Relaxed structures: Cmcm NiB(010) on P42/nmc ZrO2(001)

8 cells of NiB(010) on 5 of ZrO2(001), with [101] along [120]; the film is strained by −2.2% and −3.9% in the plane and +2.9% along its normal. The learned potential PET-MAD placed the film on the substrate, for up to three pairs of terminations. DFT then relaxed up to 6 Å on each side of the interface, with the rest of the substrate held and the rest of the film rigid, and the same atoms of each slab alone.

The interface (48 B, 48 Ni, 70 O and 35 Zr atoms), relaxed in r2SCAN+rVV10:
201
Lattice="3.5958 7.1917 0 -7.1917 3.5958 0 0 0 43.2" pbc="T T F"
O -5.412 3.603 7.094
O -1.817 3.603 7.094
O 1.779 3.603 7.094
O -1.817 7.199 7.094
O 1.779 7.199 7.094
Zr -1.815 1.804 8.042
Zr -5.41 5.4 8.042
Zr -1.815 5.4 8.042
Zr 1.781 5.4 8.042
Zr -1.815 8.995 8.042
O -3.612 1.808 8.979
O -0.016 1.808 8.979
O -3.612 5.404 8.979
O -0.016 5.404 8.979
O -3.612 9 8.979
O -5.41 3.605 9.712
O -1.815 3.605 9.712
O 1.781 3.605 9.712
O -1.815 7.201 9.712
O 1.781 7.201 9.712
Zr -3.615 3.597 10.682
Zr -0.019 3.597 10.682
Zr -3.615 7.193 10.682
Zr -0.019 7.193 10.682
Zr 3.577 7.193 10.682
O -0.006 1.799 11.687
O -3.602 5.395 11.687
O -0.006 5.395 11.687
O -3.602 8.991 11.687
O -0.006 8.991 11.687
O -5.395 3.596 12.292
O -1.799 3.596 12.292
O 1.796 3.596 12.292
O -1.8 7.192 12.292
O 1.796 7.192 12.292
Zr -1.798 1.798 13.301
Zr -5.394 5.394 13.301
Zr -1.798 5.394 13.301
Zr 1.798 5.394 13.301
Zr -1.798 8.99 13.301
O -3.596 1.798 14.342
O 0 1.798 14.342
O -3.596 5.394 14.342
O 0 5.394 14.342
O -3.596 8.99 14.342
O -5.394 3.596 14.861
O -1.798 3.596 14.861
O 1.798 3.596 14.861
O -1.798 7.192 14.861
O 1.798 7.192 14.861
Zr 0 0 15.902
Zr -3.596 3.596 15.902
Zr 0 3.596 15.902
Zr -3.596 7.192 15.902
Zr 0 7.192 15.902
O -3.596 1.798 16.943
O 0 1.798 16.943
O -3.596 5.394 16.943
O 0 5.394 16.943
O -3.596 8.99 16.943
O -5.394 3.596 17.461
O -1.798 3.596 17.461
O 1.798 3.596 17.461
O -1.798 7.192 17.461
O 1.798 7.192 17.461
Zr -1.798 1.798 18.503
Zr -5.394 5.394 18.503
Zr -1.798 5.394 18.503
Zr 1.798 5.394 18.503
Zr -1.798 8.99 18.503
O 0.001 1.802 19.523
O -3.596 5.384 19.527
O 0 5.386 19.518
O -3.598 9.007 19.52
O -0.007 8.991 19.52
O -1.799 3.591 20.139
O -5.383 7.195 20.1
O -1.807 7.189 20.059
O 1.78 7.199 20.064
O -5.407 3.612 20.164
Zr -3.595 3.633 21.146
Zr 0.029 3.584 21.111
Zr -3.565 7.184 21.115
Zr -0.027 7.208 21.106
Zr 3.539 7.214 21.099
O -3.624 1.819 22.099
O -0.056 1.8 22.11
O -3.597 5.418 22.118
O -0.063 5.387 22.087
O -3.567 9.002 22.101
O -1.798 7.211 22.687
O 1.764 7.176 22.671
O 1.724 3.575 22.77
O -1.928 3.618 22.902
O -5.292 3.642 22.979
Zr 1.785 5.396 23.646
Zr -1.907 1.762 23.704
Zr -1.798 5.451 23.752
Zr -1.839 8.971 23.756
Zr -5.417 5.443 23.876
O -0.171 1.651 24.645
O 0.068 5.283 24.629
O -3.534 6.05 24.582
O -0.082 8.37 24.578
O -3.665 9.176 24.621
Ni -2.893 6.695 26.444
Ni -1.085 1.441 26.513
Ni 0.618 4.995 26.509
Ni -0.397 7.781 26.46
Ni -3.883 9.506 26.534
Ni -4.759 3.254 26.649
Ni -2.095 4.078 26.671
Ni -5.659 5.89 26.683
B 1.511 6.823 27.043
B -2.947 2.327 27.079
B -3.876 4.983 27.136
B -1.162 5.903 27.087
B -4.771 7.682 27.079
B -2.117 8.598 27.075
B -0.267 3.213 27.161
B -6.539 4.106 27.15
B 1.086 8.163 28.046
B -0.706 4.574 28.147
B 1.958 5.456 28.085
B -4.288 6.361 28.132
B -1.643 7.252 28.086
B -2.535 9.934 28.147
B 0.17 1.852 28.187
B -3.418 3.644 28.21
Ni 0.182 6.373 28.703
Ni 2.857 7.242 28.736
Ni -3.438 8.154 28.723
Ni -0.717 9.039 28.736
Ni -1.621 2.756 28.777
Ni 1.083 3.668 28.772
Ni -5.211 4.548 28.803
Ni -2.521 5.455 28.76
Ni 0.17 1.853 30.28
Ni -3.419 3.651 30.291
Ni -0.717 4.572 30.275
Ni 1.968 5.461 30.269
Ni -4.308 6.359 30.273
Ni -1.623 7.254 30.259
Ni 1.069 8.149 30.26
Ni -2.528 9.935 30.272
B 0.175 6.361 30.847
B -1.623 2.756 30.862
B 1.079 3.659 30.861
B -5.218 4.556 30.869
B -2.518 5.458 30.861
B 2.865 7.251 30.854
B -3.422 8.151 30.855
B -0.725 9.046 30.854
B -1.174 1.41 31.893
B -4.77 3.208 31.893
B -2.073 4.107 31.893
B 0.624 5.005 31.893
B -5.669 5.904 31.893
B -2.972 6.803 31.893
B -0.275 7.702 31.893
B -3.871 9.5 31.893
Ni -2.97 2.308 32.469
Ni -0.273 3.207 32.469
Ni -6.565 4.106 32.469
Ni -3.869 5.005 32.469
Ni -1.172 5.904 32.469
Ni 1.525 6.803 32.469
Ni -4.768 7.702 32.469
Ni -2.071 8.601 32.469
Ni -1.171 1.409 33.989
Ni -4.767 3.207 33.989
Ni -2.07 4.106 33.989
Ni 0.627 5.005 33.989
Ni -5.666 5.904 33.989
Ni -2.969 6.803 33.989
Ni -0.272 7.702 33.989
Ni -3.868 9.5 33.989
B -2.969 2.309 34.606
B -0.272 3.208 34.606
B -6.565 4.106 34.606
B -3.868 5.005 34.606
B -1.171 5.904 34.606
B 1.526 6.803 34.606
B -4.767 7.702 34.606
B -2.07 8.601 34.606
B 0.177 1.858 35.673
B -3.419 3.656 35.673
B -0.722 4.555 35.673
B 1.975 5.454 35.673
B -4.318 6.353 35.673
B -1.621 7.252 35.673
B 1.076 8.151 35.673
B -2.52 9.949 35.673
Ni -1.62 2.759 36.115
Ni 1.077 3.658 36.115
Ni -5.216 4.557 36.115
Ni -2.519 5.456 36.115
Ni 0.178 6.355 36.115
Ni 2.875 7.253 36.115
Ni -3.418 8.152 36.115
Ni -0.721 9.051 36.115

The strained slab of Cmcm NiB(010) alone (48 B and 48 Ni atoms), relaxed in r2SCAN+rVV10:
96
Lattice="3.5958 7.1917 0 -7.1917 3.5958 0 0 0 23.04" pbc="T T F"
Ni -1.202 1.413 6.767
Ni -4.798 3.211 6.767
Ni -2.101 4.11 6.767
Ni 0.596 5.009 6.767
Ni -5.697 5.908 6.767
Ni -3 6.807 6.767
Ni -0.304 7.706 6.767
Ni -3.899 9.504 6.767
B -3 2.312 7.189
B -0.303 3.211 7.189
B -6.596 4.11 7.189
B -3.899 5.009 7.189
B -1.202 5.908 7.189
B 1.495 6.807 7.189
B -4.798 7.706 7.189
B -2.101 8.605 7.189
B 0.146 1.863 8.269
B -3.45 3.661 8.269
B -0.752 4.559 8.269
B 1.944 5.458 8.269
B -4.348 6.357 8.269
B -1.652 7.256 8.269
B 1.045 8.155 8.269
B -2.551 9.953 8.269
Ni -1.651 2.761 8.901
Ni 1.046 3.66 8.901
Ni -5.247 4.559 8.901
Ni -2.55 5.458 8.901
Ni 0.147 6.357 8.901
Ni 2.844 7.256 8.901
Ni -3.449 8.155 8.901
Ni -0.752 9.055 8.901
Ni 0.147 1.863 10.415
Ni -3.449 3.661 10.415
Ni -0.752 4.559 10.415
Ni 1.945 5.458 10.415
Ni -4.348 6.357 10.415
Ni -1.651 7.256 10.415
Ni 1.046 8.155 10.415
Ni -2.55 9.953 10.415
B -1.65 2.761 10.997
B 1.047 3.66 10.997
B -5.246 4.559 10.997
B -2.549 5.458 10.997
B 0.148 6.357 10.997
B 2.845 7.256 10.997
B -3.448 8.155 10.997
B -0.751 9.054 10.997
B -1.201 1.413 12.037
B -4.797 3.211 12.037
B -2.1 4.109 12.037
B 0.597 5.008 12.037
B -5.696 5.907 12.037
B -2.999 6.806 12.037
B -0.302 7.705 12.037
B -3.898 9.503 12.037
Ni -2.997 2.311 12.614
Ni -0.3 3.21 12.614
Ni -6.592 4.109 12.614
Ni -3.896 5.008 12.614
Ni -1.199 5.907 12.614
Ni 1.498 6.806 12.614
Ni -4.795 7.705 12.614
Ni -2.098 8.604 12.614
Ni -1.198 1.412 14.133
Ni -4.794 3.21 14.133
Ni -2.097 4.109 14.133
Ni 0.6 5.008 14.133
Ni -5.693 5.907 14.133
Ni -2.996 6.806 14.133
Ni -0.299 7.705 14.133
Ni -3.895 9.503 14.133
B -2.996 2.312 14.75
B -0.299 3.21 14.75
B -6.592 4.109 14.75
B -3.895 5.008 14.75
B -1.198 5.907 14.75
B 1.499 6.806 14.75
B -4.794 7.705 14.75
B -2.097 8.604 14.75
B 0.15 1.861 15.817
B -3.446 3.659 15.817
B -0.749 4.558 15.817
B 1.948 5.457 15.817
B -4.345 6.356 15.817
B -1.648 7.255 15.817
B 1.049 8.154 15.817
B -2.547 9.952 15.817
Ni -1.647 2.762 16.259
Ni 1.05 3.661 16.259
Ni -5.243 4.559 16.259
Ni -2.546 5.458 16.259
Ni 0.151 6.357 16.259
Ni 2.848 7.256 16.259
Ni -3.445 8.155 16.259
Ni -0.748 9.054 16.259
